Relaxed surfaces of HfSc2C2 (P-3m1)

Miller indices refer to the conventional cell with roughly a = 3.3 Å, c = 8.1 Å. A slab's termination, or an adsorbate's site, needn't be the most stable one. Unless it was free, the lattice is the bulk crystal's, which may come from another functional.

A (0001) slab (4 C, 2 Hf and 4 Sc atoms, net moment 1.6 μB), relaxed in r2SCAN+D4:
10
Lattice="3.3033 0 0 -1.6517 2.8608 0 0 0 28.3083" pbc="T T F"
Sc 1.652 0.954 7.542
C 0 1.907 8.668
Hf 0 0 10.074
C 1.652 0.954 11.412
Sc 0 1.907 12.607
Sc 1.652 0.954 15.702
C 0 1.907 16.897
Hf 0 0 18.234
C 1.652 0.954 19.64
Sc 0 1.907 20.766
